Relaxed structures: CsSbO3

In CsSbO3, a fraction x of the Cs atoms was replaced by Rb. Every composition used one cell of 10 atoms with 2 of these sites, and the atoms and the lattice relaxed.

CsSbO3 (Pm-3m), relaxed in PBEsol (VASP):
{"group": "Pm-3m", "cell": {"a": 4.136}, "sites": [["Cs", "1a", 0, 0, 0], ["O", "3c", 0, 0.5, 0.5], ["Sb", "1b", 0.5, 0.5, 0.5]]}

CsSbO3 (Pm-3m), relaxed in BLYP (Quantum ESPRESSO):
{"group": "Pm-3m", "cell": {"a": 4.291}, "sites": [["Cs", "1a", 0, 0, 0], ["O", "3c", 0, 0.5, 0.5], ["Sb", "1b", 0.5, 0.5, 0.5]]}

CsRbSb2O6 (Fm-3m), relaxed in BLYP (Quantum ESPRESSO):
{"group": "Fm-3m", "cell": {"a": 8.462}, "sites": [["Cs", "4b", 0, 0, 0.5], ["O", "24d", 0, 0.25, 0.25], ["Rb", "4a", 0, 0, 0], ["Sb", "8c", 0.25, 0.25, 0.25]]}

RbSbO3 (Pm-3m), relaxed in PBEsol (VASP):
{"group": "Pm-3m", "cell": {"a": 4.038}, "sites": [["O", "3c", 0, 0.5, 0.5], ["Rb", "1a", 0, 0, 0], ["Sb", "1b", 0.5, 0.5, 0.5]]}

RbSbO3 (Pm-3m), relaxed in BLYP (Quantum ESPRESSO):
{"group": "Pm-3m", "cell": {"a": 4.171}, "sites": [["O", "3c", 0, 0.5, 0.5], ["Rb", "1a", 0, 0, 0], ["Sb", "1b", 0.5, 0.5, 0.5]]}

RbSbO3 (Pm-3m), relaxed in r2SCAN (VASP):
{"group": "Pm-3m", "cell": {"a": 4.027}, "sites": [["O", "3c", 0, 0.5, 0.5], ["Rb", "1a", 0, 0, 0], ["Sb", "1b", 0.5, 0.5, 0.5]]}
